Relaxed point defects in MoSe2WS2 (P-6m2)

Each is one defect in a periodic cell, named by the atoms that it adds and removes. Nearby atoms may have rearranged, and its site needn't be the most stable one. Unless it was free, the lattice is the bulk crystal's, which may come from another functional.

One Mo vacancy (Mo8S18Se18W9, charge -2, atomic moments summing to 1.5 μB), relaxed in r2SCAN+rVV10:
53
Lattice="9.697 0 0 4.8485 8.3978 0 0 0 12.8139" pbc="T T T"
Mo 6.496 1.871 0.004
Mo 8.035 4.722 0.039
Mo 11.224 4.728 0.025
Se 1.492 0.932 1.543
Se 8.297 1.037 1.588
Se 3.139 3.668 1.65
Se 4.871 0.936 1.681
Se 6.441 3.72 1.69
Se 4.836 6.495 1.666
Se 8.059 6.586 1.703
Se 11.335 6.596 1.7
Se 9.646 3.84 1.758
S 3.23 1.863 4.86
S 6.468 1.864 4.862
S 9.699 1.868 4.864
S 4.845 4.663 4.865
S 8.08 4.666 4.86
S 11.31 4.666 4.859
S 6.463 7.467 4.863
S 9.696 7.466 4.865
S 12.932 7.469 4.862
W 1.62 0.934 6.407
W 4.851 0.938 6.405
W 8.087 0.937 6.406
W 3.23 3.732 6.405
W 6.469 3.734 6.406
W 9.699 3.738 6.404
W 4.851 6.535 6.405
W 8.079 6.532 6.406
W 11.318 6.533 6.404
S 6.469 1.865 7.949
S 9.699 1.869 7.947
S 4.845 4.661 7.945
S 8.082 4.663 7.948
S 11.311 4.666 7.949
S 9.698 7.464 7.945
S 12.929 7.467 7.949
S 3.231 1.864 7.951
S 6.464 7.465 7.951
Se 1.637 0.84 11.053
Se 4.885 0.933 11.12
Se 4.821 6.468 11.102
Se 8.101 6.515 11.105
Se 11.314 6.559 11.119
Se 8.286 1.016 11.213
Se 3.125 3.683 11.172
Se 6.465 3.723 11.152
Se 9.658 3.683 11.244
Mo 3.213 1.763 12.796
Mo 4.8 4.616 12.812
Mo 6.445 7.367 12.767
Mo 12.964 7.444 12.796
Mo 9.71 7.482 12.813

One Mo vacancy (Mo8S18Se18W9, charge -1, atomic moments summing to 2.3 μB), relaxed in r2SCAN+rVV10:
53
Lattice="9.697 0 0 4.8485 8.3978 0 0 0 12.8139" pbc="T T T"
Mo 8.039 4.702 0.035
Mo 11.232 4.678 0.018
Mo 9.704 7.469 -0.001
Se 1.508 0.933 1.571
Se 8.277 1.033 1.599
Se 4.874 0.933 1.669
Se 3.158 3.683 1.664
Se 6.438 3.723 1.692
Se 9.633 3.814 1.747
Se 4.843 6.51 1.666
Se 8.062 6.574 1.704
Se 11.331 6.571 1.68
S 3.231 1.864 4.862
S 6.468 1.865 4.864
S 9.699 1.868 4.866
S 4.847 4.665 4.866
S 8.081 4.667 4.863
S 11.312 4.667 4.862
S 6.464 7.467 4.865
S 9.698 7.466 4.866
S 12.932 7.469 4.863
W 1.621 0.936 6.406
W 4.852 0.938 6.405
W 8.087 0.938 6.405
W 3.232 3.734 6.404
W 6.469 3.735 6.405
W 9.7 3.738 6.404
W 4.852 6.536 6.405
W 8.082 6.534 6.405
W 11.318 6.535 6.404
S 3.233 1.865 7.947
S 6.468 1.866 7.947
S 9.699 1.869 7.945
S 4.846 4.663 7.944
S 8.083 4.664 7.946
S 11.311 4.666 7.947
S 6.465 7.465 7.947
S 9.698 7.465 7.944
S 12.93 7.468 7.946
Se 1.623 0.842 11.08
Se 4.876 0.93 11.133
Se 6.456 3.732 11.142
Se 4.827 6.489 11.111
Se 8.105 6.503 11.105
Se 11.318 6.545 11.138
Se 8.245 1.016 11.182
Se 3.145 3.69 11.158
Se 9.653 3.667 11.222
Mo 3.199 1.79 12.806
Mo 6.499 1.881 12.812
Mo 4.801 4.626 12.812
Mo 6.47 7.4 12.77
Mo 12.962 7.469 12.802

One interstitial S atom (Mo9S19Se18W9, charge -2), relaxed in r2SCAN+rVV10:
55
Lattice="9.697 0 0 4.8485 8.3978 0 0 0 12.8139" pbc="T T T"
Se 1.653 0.946 1.508
Se 4.854 0.948 1.528
Se 8.048 0.942 1.51
Se 3.256 3.717 1.528
Se 6.447 3.716 1.52
Se 4.846 6.493 1.515
Se 9.698 3.71 1.56
Se 8.071 6.53 1.559
Se 11.321 6.527 1.556
S 14.54 8.394 3.286
S 3.227 1.87 4.992
S 6.48 1.866 4.992
S 9.704 1.891 5.033
S 4.851 4.688 4.99
S 8.101 4.68 5.021
S 11.298 4.683 5.02
S 6.494 7.463 5.039
S 9.698 7.451 5.02
S 12.91 7.46 5.033
W 4.858 0.941 6.528
W 3.237 3.748 6.527
W 6.473 3.743 6.527
W 1.625 0.943 6.558
W 8.09 0.938 6.557
W 9.699 3.75 6.597
W 4.854 6.548 6.556
W 8.096 6.531 6.6
W 11.315 6.541 6.598
S 3.253 1.885 8.068
S 6.456 1.88 8.069
S 9.7 1.867 8.101
S 4.852 4.663 8.066
S 8.064 4.657 8.104
S 11.333 4.663 8.103
S 6.463 7.475 8.103
S 9.701 7.495 8.104
S 12.941 7.475 8.107
Se 1.612 0.924 10.978
Se 4.848 0.905 10.958
Se 8.087 0.924 10.978
Se 3.217 3.734 10.959
Se 6.486 3.741 10.957
Se 9.699 3.734 11.008
Se 4.849 6.532 10.98
Se 8.094 6.519 11.006
Se 11.295 6.512 11.009
Mo 3.248 1.865 12.614
Mo 6.443 1.871 12.606
Mo 4.848 4.635 12.61
Mo 9.694 1.848 12.666
Mo 11.313 4.644 12.691
Mo 8.076 4.652 12.688
Mo 6.459 7.457 12.666
Mo 9.689 7.46 12.69
Mo 12.925 7.455 12.665

One interstitial S atom (Mo9S19Se18W9, charge -1, atomic moments summing to 0.8 μB), relaxed in r2SCAN+rVV10:
55
Lattice="9.697 0 0 4.8485 8.3978 0 0 0 12.8139" pbc="T T T"
Se 1.816 0.896 1.493
Se 4.979 0.893 1.548
Se 3.38 3.665 1.537
Se 6.578 3.664 1.55
Se 4.996 6.408 1.508
Se 8.229 0.859 1.552
Se 9.828 3.661 1.576
Se 8.2 6.476 1.569
Se 11.446 6.472 1.574
S 9.672 0.007 3.267
S 3.102 1.925 4.975
S 6.354 1.92 4.979
S 9.559 1.977 5.038
S 4.723 4.738 4.973
S 7.972 4.732 4.994
S 11.172 4.732 5.01
S 6.325 7.541 5.006
S 9.573 7.507 4.998
S 12.741 7.504 5.049
W 1.489 1.013 6.536
W 4.729 0.994 6.511
W 3.116 3.796 6.514
W 6.347 3.799 6.51
W 4.711 6.597 6.537
W 7.956 0.995 6.552
W 9.569 3.815 6.583
W 7.957 6.589 6.553
W 11.17 6.585 6.585
S 3.125 1.932 8.051
S 6.327 1.935 8.055
S 9.572 1.928 8.092
S 4.73 4.716 8.051
S 7.935 4.731 8.08
S 11.214 4.708 8.095
S 6.33 7.532 8.064
S 9.552 7.543 8.081
S 12.804 7.522 8.096
Se 1.747 0.877 10.984
Se 4.996 0.857 10.983
Se 8.221 0.865 11.019
Se 3.337 3.689 10.97
Se 6.614 3.669 10.983
Se 9.822 3.681 11.024
Se 4.977 6.471 10.99
Se 8.223 6.463 11.02
Se 11.423 6.466 11.027
Mo 3.387 1.817 12.627
Mo 4.98 4.572 12.627
Mo 6.584 1.814 12.653
Mo 9.842 1.801 12.684
Mo 8.203 4.594 12.707
Mo 11.433 4.598 12.703
Mo 6.593 7.402 12.669
Mo 9.819 7.408 12.707
Mo 13.063 7.382 12.688

One interstitial Se atom (Mo9S18Se19W9, charge -2), relaxed in r2SCAN+rVV10:
55
Lattice="9.697 0 0 4.8485 8.3978 0 0 0 12.8139" pbc="T T T"
Se 1.662 0.95 1.452
Se 4.854 0.948 1.497
Se 8.035 0.947 1.452
Se 3.257 3.714 1.497
Se 6.444 3.714 1.487
Se 9.696 3.704 1.53
Se 4.844 6.478 1.458
Se 8.066 6.531 1.527
Se 11.323 6.528 1.525
Se 4.848 8.394 3.288
S 3.224 1.869 5.023
S 6.486 1.865 5.023
S 4.853 4.695 5.021
S 9.707 1.905 5.087
S 8.104 4.683 5.054
S 11.296 4.685 5.052
S 6.506 7.46 5.093
S 9.698 7.451 5.052
S 12.901 7.456 5.087
W 1.63 0.946 6.602
W 4.859 0.942 6.556
W 8.088 0.941 6.601
W 6.473 3.745 6.556
W 3.238 3.751 6.555
W 9.7 3.756 6.636
W 4.856 6.546 6.6
W 8.102 6.529 6.64
W 11.31 6.54 6.636
S 3.26 1.89 8.099
S 6.452 1.884 8.101
S 9.701 1.872 8.141
S 4.852 4.659 8.097
S 8.062 4.656 8.138
S 11.337 4.664 8.136
S 6.468 7.474 8.143
S 9.703 7.499 8.137
S 12.938 7.473 8.145
Se 1.615 0.926 10.941
Se 4.846 0.901 10.923
Se 8.081 0.925 10.941
Se 3.213 3.732 10.925
Se 6.488 3.741 10.923
Se 4.848 6.527 10.943
Se 9.698 3.738 10.977
Se 8.097 6.515 10.974
Se 11.288 6.507 10.978
Mo 3.254 1.867 12.576
Mo 6.436 1.873 12.567
Mo 9.692 1.851 12.621
Mo 4.847 4.626 12.57
Mo 6.461 7.454 12.622
Mo 12.92 7.451 12.621
Mo 11.313 4.641 12.662
Mo 8.076 4.65 12.659
Mo 9.687 7.46 12.661

One interstitial Se atom (Mo9S18Se19W9, charge -1, atomic moments summing to 0.8 μB), relaxed in r2SCAN+rVV10:
55
Lattice="9.697 0 0 4.8485 8.3978 0 0 0 12.8139" pbc="T T T"
Se 1.788 0.947 1.441
Se 4.945 0.939 1.513
Se 8.169 0.922 1.48
Se 3.349 3.708 1.503
Se 6.541 3.707 1.512
Se 9.794 3.703 1.542
Se 4.961 6.443 1.457
Se 8.163 6.521 1.537
Se 11.417 6.517 1.541
Se 9.688 -0.001 3.284
S 3.131 1.88 5.009
S 6.39 1.875 5.013
S 4.757 4.698 5.008
S 8.008 4.689 5.032
S 11.202 4.689 5.045
S 9.605 7.461 5.034
S 9.594 1.937 5.087
S 6.374 7.486 5.067
S 12.772 7.456 5.099
W 4.763 0.951 6.543
W 3.15 3.754 6.546
W 6.38 3.756 6.544
W 1.527 0.971 6.582
W 7.987 0.952 6.595
W 9.602 3.776 6.626
W 4.745 6.549 6.584
W 7.998 6.54 6.597
W 11.2 6.54 6.625
S 3.165 1.893 8.087
S 6.358 1.893 8.09
S 9.605 1.887 8.132
S 4.764 4.668 8.087
S 7.969 4.684 8.121
S 11.25 4.666 8.13
S 6.369 7.486 8.109
S 9.591 7.504 8.12
S 12.835 7.477 8.136
Se 1.716 0.921 10.946
Se 4.958 0.896 10.943
Se 3.299 3.731 10.932
Se 6.582 3.714 10.943
Se 8.183 0.911 10.974
Se 9.788 3.729 10.988
Se 4.943 6.512 10.952
Se 8.192 6.505 10.985
Se 11.384 6.506 10.991
Mo 9.808 1.849 12.638
Mo 3.358 1.863 12.585
Mo 6.542 1.861 12.61
Mo 4.946 4.608 12.582
Mo 6.562 7.444 12.627
Mo 13.024 7.425 12.644
Mo 8.169 4.638 12.673
Mo 11.4 4.64 12.671
Mo 9.784 7.451 12.674

One interstitial W atom (Mo9S18Se18W10, charge +4), relaxed in r2SCAN+rVV10:
55
Lattice="9.697 0 0 4.8485 8.3978 0 0 0 12.8139" pbc="T T T"
Mo 3.273 1.887 0.006
Mo 6.483 1.9 0.024
Mo 4.878 4.69 0.024
Se 1.605 0.999 1.656
Se 4.878 0.959 1.689
Se 8.173 0.982 1.687
Se 3.252 3.765 1.681
Se 6.504 3.772 1.71
Se 9.726 3.791 1.675
Se 4.895 6.602 1.704
Se 8.127 6.568 1.687
Se 11.342 6.571 1.674
W 0.19 0.119 3.442
S 3.21 1.828 4.849
S 6.42 1.829 4.86
S 9.583 1.918 4.879
S 4.813 4.6 4.874
S 8.035 4.627 4.854
S 11.29 4.633 4.857
S 6.399 7.304 4.9
S 9.674 7.427 4.851
S 12.945 7.408 4.865
W 1.555 0.876 6.338
W 4.819 0.892 6.391
W 8.027 0.899 6.414
W 3.199 3.685 6.4
W 6.433 3.688 6.41
W 9.664 3.742 6.398
W 8.085 6.479 6.391
W 11.279 6.492 6.388
W 4.811 6.437 6.461
S 3.161 1.796 7.907
S 6.426 1.815 7.949
S 9.667 1.83 7.922
S 11.278 4.632 7.941
S 6.444 7.425 7.934
S 9.669 7.423 7.936
S 4.809 4.582 7.973
S 8.054 4.634 7.953
S 12.883 7.419 7.953
Se 1.663 0.973 11.118
Se 4.892 0.991 11.127
Se 8.1 0.976 11.128
Se 3.286 3.763 11.136
Se 6.477 3.759 11.138
Se 9.728 3.805 11.088
Se 4.886 6.556 11.138
Se 8.119 6.568 11.099
Se 11.357 6.58 11.118
Mo 9.724 1.955 12.763
Mo 8.096 4.7 12.807
Mo 11.34 4.703 12.8
Mo 6.539 7.477 12.791
Mo 9.723 7.507 12.801
Mo 12.955 7.495 12.807

One interstitial W atom (Mo9S18Se18W10, charge +2), relaxed in r2SCAN+rVV10:
55
Lattice="9.697 0 0 4.8485 8.3978 0 0 0 12.8139" pbc="T T T"
Se 1.599 0.921 1.33
Se 4.828 0.934 1.591
Se 8.087 0.936 1.592
Se 3.225 3.709 1.593
Se 6.462 3.728 1.606
Se 9.694 3.712 1.599
Se 4.857 6.531 1.594
Se 8.065 6.534 1.599
Se 11.307 6.525 1.594
W 1.638 0.952 3.721
S 8.092 4.674 4.949
S 12.934 7.467 4.949
S 3.233 1.868 5.048
S 6.471 1.856 4.955
S 9.723 1.855 5.04
S 4.844 4.677 4.953
S 11.315 4.66 4.955
S 6.468 7.498 5.038
S 9.695 7.468 4.954
W 4.875 0.921 6.513
W 8.08 0.918 6.505
W 6.477 3.742 6.475
W 3.237 3.765 6.512
W 9.705 3.764 6.51
W 4.835 6.54 6.504
W 8.111 6.529 6.509
W 11.32 6.536 6.48
W 1.631 0.945 6.648
S 6.478 1.889 8.034
S 4.875 4.669 8.034
S 8.072 4.664 8.037
S 11.317 4.684 8.047
S 9.717 7.458 8.048
S 12.915 7.455 8.044
S 3.285 1.898 8.089
S 9.662 1.894 8.082
S 6.471 7.425 8.082
Se 1.607 0.924 11.006
Se 4.872 0.92 11.02
Se 8.042 0.914 11.019
Se 3.234 3.755 11.022
Se 9.686 3.76 11.019
Se 4.816 6.503 11.018
Se 8.102 6.504 11.016
Se 6.462 3.729 11.06
Se 11.307 6.525 11.064
Mo 3.276 1.885 12.655
Mo 6.454 1.851 12.733
Mo 9.626 1.89 12.653
Mo 11.304 4.641 12.729
Mo 4.834 4.658 12.734
Mo 8.078 4.659 12.737
Mo 6.456 7.383 12.653
Mo 9.674 7.461 12.728
Mo 12.931 7.46 12.731

One interstitial W atom (Mo9S18Se18W10, charge +3, atomic moments summing to 2.8 μB), relaxed in r2SCAN+rVV10:
55
Lattice="9.697 0 0 4.8485 8.3978 0 0 0 12.8139" pbc="T T T"
Se 1.63 0.942 1.605
Se 4.862 0.94 1.64
Se 8.091 0.944 1.6
Se 3.245 3.74 1.644
Se 9.713 3.748 1.631
Se 4.863 6.531 1.603
Se 8.102 6.537 1.63
Se 11.325 6.538 1.627
Se 6.483 3.742 1.657
W 4.849 8.396 3.312
S 9.688 1.836 4.947
S 3.221 1.858 4.922
S 6.453 1.858 4.918
S 4.838 4.656 4.918
S 8.063 4.653 4.888
S 11.308 4.655 4.894
S 9.686 7.462 4.896
S 12.946 7.47 4.95
S 6.434 7.469 4.95
W 6.461 3.728 6.449
W 9.688 3.752 6.431
W 8.094 6.512 6.432
W 11.286 6.515 6.431
W 1.629 0.94 6.494
W 4.842 0.925 6.451
W 8.056 0.943 6.491
W 3.222 3.73 6.451
W 4.845 6.503 6.492
S 3.239 1.868 8.007
S 6.441 1.867 8.004
S 9.686 1.887 8
S 4.839 4.64 8.005
S 8.084 4.663 7.982
S 11.289 4.664 7.981
S 6.48 7.442 8
S 9.687 7.442 7.982
S 12.896 7.443 7.995
Se 1.643 0.949 11.076
Se 4.863 0.952 11.082
Se 8.08 0.951 11.075
Se 3.257 3.736 11.082
Se 6.47 3.737 11.081
Se 9.711 3.753 11.071
Se 4.864 6.522 11.074
Se 8.104 6.534 11.071
Se 11.32 6.535 11.066
Mo 9.706 1.893 12.737
Mo 6.492 7.457 12.738
Mo 12.923 7.457 12.735
Mo 3.258 1.879 12.773
Mo 6.456 1.885 12.773
Mo 4.862 4.646 12.773
Mo 8.084 4.666 12.766
Mo 11.328 4.668 12.763
Mo 9.708 7.472 12.761

One interstitial W atom (Mo9S18Se18W10, charge +1, atomic moments summing to 0.8 μB), relaxed in r2SCAN+rVV10:
55
Lattice="9.697 0 0 4.8485 8.3978 0 0 0 12.8139" pbc="T T T"
Se 1.588 0.904 1.357
Se 4.817 0.925 1.588
Se 8.081 0.926 1.588
Se 3.215 3.691 1.594
Se 6.455 3.716 1.601
Se 9.687 3.698 1.597
Se 4.85 6.517 1.592
Se 8.057 6.518 1.595
Se 11.3 6.515 1.595
W 1.658 1.021 3.734
S 8.093 4.685 4.948
S 9.705 1.848 5.021
S 3.29 1.888 5.019
S 6.482 1.863 4.966
S 4.859 4.694 4.954
S 11.325 4.655 4.962
S 6.464 7.539 5.013
S 9.703 7.484 4.961
S 12.934 7.477 4.955
W 4.889 0.937 6.53
W 8.082 0.925 6.522
W 3.265 3.766 6.513
W 6.484 3.754 6.483
W 9.699 3.761 6.505
W 8.112 6.544 6.504
W 11.324 6.538 6.484
W 4.841 6.556 6.504
W 1.637 0.97 6.645
S 6.485 1.9 8.049
S 4.884 4.685 8.039
S 8.078 4.678 8.036
S 11.322 4.681 8.039
S 9.717 7.456 8.048
S 12.919 7.453 8.049
S 3.291 1.905 8.09
S 9.667 1.903 8.083
S 6.477 7.444 8.069
Se 1.598 0.91 11.006
Se 4.863 0.907 11.017
Se 8.036 0.901 11.017
Se 3.224 3.742 11.022
Se 9.682 3.749 11.018
Se 4.809 6.491 11.017
Se 8.095 6.494 11.017
Se 6.454 3.718 11.059
Se 11.3 6.513 11.061
Mo 6.446 1.838 12.729
Mo 3.26 1.868 12.655
Mo 9.624 1.875 12.653
Mo 4.825 4.645 12.733
Mo 8.074 4.647 12.733
Mo 11.297 4.631 12.728
Mo 6.447 7.374 12.657
Mo 9.669 7.45 12.727
Mo 12.923 7.447 12.728

One interstitial Mo atom (Mo10S18Se18W9, charge +4), relaxed in r2SCAN+rVV10:
55
Lattice="9.697 0 0 4.8485 8.3978 0 0 0 12.8139" pbc="T T T"
Se 1.558 0.91 1.544
Se 4.913 0.913 1.537
Se 8.079 0.948 1.546
Se 3.238 3.816 1.515
Se 6.478 3.741 1.58
Se 9.695 3.737 1.581
Se 4.858 6.528 1.559
Se 8.086 6.534 1.587
Se 11.312 6.53 1.583
Mo 3.238 1.897 2.891
S 6.457 1.859 4.98
S 9.706 1.855 4.985
S 4.842 4.658 4.979
S 8.078 4.659 4.978
S 11.315 4.657 4.979
S 6.464 7.471 4.986
S 9.693 7.464 4.98
S 12.925 7.457 4.962
S 3.223 1.85 5.186
W 8.082 0.93 6.506
W 6.462 3.731 6.515
W 9.706 3.728 6.517
W 4.852 6.53 6.509
W 8.083 6.533 6.517
W 11.312 6.529 6.507
W 1.572 0.906 6.58
W 4.902 0.907 6.571
W 3.237 3.784 6.569
S 8.081 4.662 8.034
S 12.925 7.461 8.032
S 3.233 1.865 8.076
S 6.489 1.865 8.061
S 9.664 1.864 8.065
S 4.867 4.677 8.064
S 11.293 4.676 8.061
S 6.451 7.427 8.064
S 9.705 7.433 8.06
Se 1.612 0.928 10.992
Se 4.854 0.928 10.998
Se 8.083 0.942 11.016
Se 3.239 3.748 11.008
Se 6.496 3.747 10.987
Se 9.683 3.743 10.992
Se 4.851 6.539 11.01
Se 8.088 6.538 11.003
Se 11.316 6.535 11.009
Mo 3.229 1.862 12.629
Mo 6.455 1.902 12.676
Mo 9.702 1.889 12.679
Mo 4.901 4.655 12.676
Mo 8.081 4.673 12.709
Mo 11.267 4.66 12.683
Mo 6.479 7.447 12.688
Mo 9.687 7.44 12.696
Mo 12.919 7.46 12.697

One interstitial Mo atom (Mo10S18Se18W9, charge +2), relaxed in r2SCAN+rVV10:
55
Lattice="9.697 0 0 4.8485 8.3978 0 0 0 12.8139" pbc="T T T"
Se 1.604 0.923 1.324
Se 4.831 0.936 1.59
Se 8.09 0.937 1.592
Se 3.228 3.711 1.592
Se 6.463 3.729 1.605
Se 9.696 3.713 1.599
Se 4.859 6.533 1.594
Se 8.066 6.535 1.599
Se 11.308 6.526 1.595
Mo 1.631 0.949 3.717
S 6.469 1.856 4.957
S 9.719 1.857 5.047
S 4.843 4.675 4.955
S 8.09 4.673 4.951
S 11.313 4.661 4.955
S 6.466 7.493 5.045
S 9.694 7.467 4.954
S 12.932 7.466 4.951
S 3.232 1.868 5.05
W 4.872 0.92 6.514
W 8.077 0.918 6.508
W 6.475 3.741 6.478
W 3.234 3.763 6.513
W 9.703 3.763 6.512
W 4.833 6.538 6.507
W 8.109 6.528 6.511
W 11.318 6.535 6.482
W 1.63 0.944 6.643
S 6.474 1.887 8.036
S 4.872 4.667 8.036
S 8.071 4.663 8.039
S 11.316 4.683 8.048
S 9.714 7.457 8.049
S 12.914 7.455 8.046
S 3.282 1.896 8.089
S 9.661 1.892 8.083
S 6.469 7.425 8.083
Se 1.61 0.925 11.003
Se 4.875 0.92 11.02
Se 8.044 0.915 11.019
Se 3.236 3.757 11.022
Se 9.689 3.76 11.019
Se 4.818 6.505 11.018
Se 8.104 6.505 11.017
Se 6.464 3.73 11.06
Se 11.309 6.526 11.064
Mo 3.277 1.886 12.654
Mo 6.456 1.852 12.733
Mo 9.63 1.89 12.652
Mo 11.306 4.642 12.729
Mo 4.837 4.659 12.734
Mo 8.08 4.66 12.737
Mo 6.458 7.386 12.653
Mo 9.677 7.462 12.729
Mo 12.933 7.46 12.731

One interstitial Mo atom (Mo10S18Se18W9, charge +3, atomic moments summing to 2.7 μB), relaxed in r2SCAN+rVV10:
55
Lattice="9.697 0 0 4.8485 8.3978 0 0 0 12.8139" pbc="T T T"
Se 4.979 0.835 1.529
Se 3.211 3.868 1.537
Se 1.548 0.898 1.571
Se 8.098 0.944 1.572
Se 6.478 3.734 1.582
Se 9.693 3.75 1.595
Se 4.864 6.538 1.577
Se 8.098 6.521 1.594
Se 11.318 6.532 1.585
Mo 3.3 1.881 2.9
S 12.919 7.46 4.948
S 6.445 1.859 4.963
S 9.687 1.857 4.965
S 4.83 4.656 4.964
S 8.076 4.665 4.954
S 11.312 4.664 4.964
S 6.452 7.464 4.962
S 9.691 7.47 4.963
S 3.224 1.873 5.188
W 1.563 0.908 6.55
W 8.073 0.935 6.49
W 6.459 3.733 6.492
W 9.697 3.732 6.493
W 4.845 6.53 6.49
W 8.077 6.537 6.494
W 11.306 6.533 6.494
W 4.887 0.906 6.558
W 3.222 3.792 6.562
S 9.661 1.869 8.049
S 8.075 4.665 8.021
S 6.45 7.437 8.048
S 12.921 7.462 8.026
S 3.219 1.863 8.074
S 6.483 1.875 8.051
S 4.866 4.682 8.053
S 11.279 4.684 8.057
S 9.693 7.435 8.055
Se 1.626 0.937 11.031
Se 4.857 0.933 11.027
Se 8.099 0.936 11.018
Se 3.237 3.735 11.029
Se 6.479 3.741 11.01
Se 9.684 3.738 10.996
Se 4.86 6.537 11.023
Se 8.077 6.518 10.996
Se 11.327 6.533 11.004
Mo 3.235 1.864 12.69
Mo 6.493 1.879 12.696
Mo 9.698 1.905 12.704
Mo 4.876 4.672 12.703
Mo 8.082 4.664 12.716
Mo 11.269 4.67 12.686
Mo 6.498 7.44 12.706
Mo 9.688 7.416 12.68
Mo 12.933 7.462 12.71

One interstitial Mo atom (Mo10S18Se18W9, charge +1, atomic moments summing to 2.5 μB), relaxed in r2SCAN+rVV10:
55
Lattice="9.697 0 0 4.8485 8.3978 0 0 0 12.8139" pbc="T T T"
Se 1.621 0.912 1.343
Se 4.837 0.931 1.583
Se 8.087 0.928 1.587
Se 3.233 3.704 1.584
Se 6.463 3.72 1.592
Se 9.692 3.707 1.591
Se 4.858 6.521 1.587
Se 8.068 6.518 1.588
Se 11.307 6.517 1.593
Mo 1.614 0.961 3.736
S 3.305 1.915 4.999
S 6.476 1.863 4.982
S 9.658 1.87 5.004
S 4.849 4.689 4.979
S 8.079 4.673 4.96
S 11.311 4.666 4.975
S 6.444 7.47 5.005
S 9.689 7.476 4.972
S 12.935 7.478 4.972
W 4.871 0.943 6.528
W 8.076 0.928 6.536
W 6.475 3.747 6.504
W 3.248 3.765 6.53
W 9.69 3.765 6.524
W 4.832 6.547 6.53
W 8.096 6.529 6.517
W 11.319 6.546 6.497
W 1.639 0.96 6.596
S 3.268 1.898 8.08
S 6.47 1.887 8.061
S 9.684 1.893 8.071
S 4.866 4.676 8.057
S 8.072 4.672 8.054
S 11.312 4.687 8.051
S 6.473 7.455 8.066
S 9.706 7.464 8.051
S 12.913 7.46 8.063
Se 1.612 0.917 11.005
Se 4.874 0.91 11.012
Se 8.053 0.906 11.016
Se 3.233 3.748 11.014
Se 9.691 3.746 11.016
Se 4.818 6.501 11.013
Se 8.102 6.499 11.012
Se 6.463 3.72 11.05
Se 11.307 6.516 11.058
Mo 6.46 1.84 12.722
Mo 3.279 1.878 12.652
Mo 9.64 1.877 12.658
Mo 11.306 4.635 12.724
Mo 4.834 4.653 12.723
Mo 8.083 4.651 12.722
Mo 6.458 7.381 12.654
Mo 9.679 7.453 12.723
Mo 12.93 7.45 12.725

Se in place of one Mo atom (Mo8S18Se19W9, charge -2), loosely relaxed in r2SCAN+rVV10:
54
Lattice="9.697 0 0 4.8485 8.3978 0 0 0 12.8139" pbc="T T T"
Se 9.715 1.24 0.01
Mo 3.36 1.836 0.001
Mo 12.859 7.427 0.003
Mo 6.514 7.472 0.001
Mo 9.71 7.486 -0.001
Se 3.202 3.735 1.662
Se 6.451 3.759 1.671
Se 9.68 3.762 1.682
Se 4.85 6.548 1.683
Se 8.095 6.516 1.673
Se 11.296 6.527 1.715
Se 1.776 0.907 1.764
Se 4.88 0.919 1.761
Se 7.957 0.909 1.762
S 3.235 1.867 4.869
S 6.466 1.866 4.868
S 9.699 1.867 4.867
S 4.847 4.667 4.861
S 8.085 4.663 4.862
S 11.309 4.662 4.862
S 6.464 7.459 4.867
S 9.698 7.464 4.867
S 12.93 7.464 4.866
W 1.62 0.934 6.407
W 4.852 0.936 6.41
W 8.087 0.935 6.408
W 3.234 3.737 6.407
W 6.468 3.737 6.405
W 9.699 3.735 6.41
W 4.85 6.53 6.408
W 8.083 6.528 6.408
W 11.318 6.529 6.407
S 3.232 1.866 7.948
S 6.468 1.867 7.948
S 9.699 1.864 7.95
S 6.465 7.461 7.947
S 9.698 7.459 7.948
S 12.93 7.463 7.948
S 4.849 4.664 7.953
S 8.08 4.662 7.953
S 11.311 4.663 7.953
Se 1.769 0.912 11.054
Se 4.876 0.922 11.052
Se 7.961 0.91 11.06
Se 3.202 3.733 11.149
Se 6.45 3.759 11.134
Se 9.682 3.774 11.119
Se 8.094 6.521 11.139
Se 11.298 6.533 11.098
Se 4.849 6.552 11.135
Mo 6.356 1.883 12.812
Mo 4.823 4.68 12.812
Mo 8.069 4.677 12.809
Mo 11.288 4.717 12.811

Se in place of one Mo atom (Mo8S18Se19W9, charge -1, atomic moments summing to 0.8 μB), loosely relaxed in r2SCAN+rVV10:
54
Lattice="9.697 0 0 4.8485 8.3978 0 0 0 12.8139" pbc="T T T"
Se 9.719 1.215 0.008
Mo 3.321 1.856 0
Mo 6.372 1.885 -0.001
Mo 12.862 7.433 0.002
Mo 6.51 7.471 0.001
Mo 9.712 7.471 -0.001
Se 4.865 0.923 1.73
Se 3.207 3.74 1.668
Se 6.457 3.758 1.671
Se 9.681 3.762 1.66
Se 4.847 6.549 1.681
Se 8.092 6.526 1.678
Se 11.301 6.529 1.717
Se 1.767 0.897 1.777
Se 7.953 0.905 1.766
S 3.235 1.866 4.87
S 6.467 1.866 4.869
S 9.699 1.866 4.868
S 4.849 4.665 4.865
S 8.085 4.663 4.864
S 11.31 4.663 4.864
S 6.465 7.461 4.869
S 9.698 7.463 4.868
S 12.932 7.463 4.868
W 1.62 0.934 6.407
W 4.854 0.935 6.408
W 8.087 0.935 6.408
W 3.235 3.737 6.407
W 6.47 3.737 6.406
W 9.701 3.735 6.409
W 4.852 6.531 6.408
W 8.085 6.53 6.408
W 11.318 6.53 6.407
S 3.234 1.866 7.946
S 6.468 1.867 7.946
S 9.699 1.865 7.949
S 4.85 4.663 7.949
S 6.466 7.462 7.946
S 9.7 7.46 7.947
S 12.93 7.462 7.947
S 8.083 4.662 7.951
S 11.313 4.664 7.95
Se 1.76 0.901 11.04
Se 4.862 0.925 11.083
Se 7.957 0.906 11.056
Se 3.208 3.739 11.142
Se 6.457 3.758 11.138
Se 9.682 3.771 11.144
Se 8.09 6.53 11.134
Se 11.303 6.535 11.096
Se 4.847 6.552 11.135
Mo 4.825 4.681 12.813
Mo 8.085 4.687 12.811
Mo 11.291 4.714 12.81
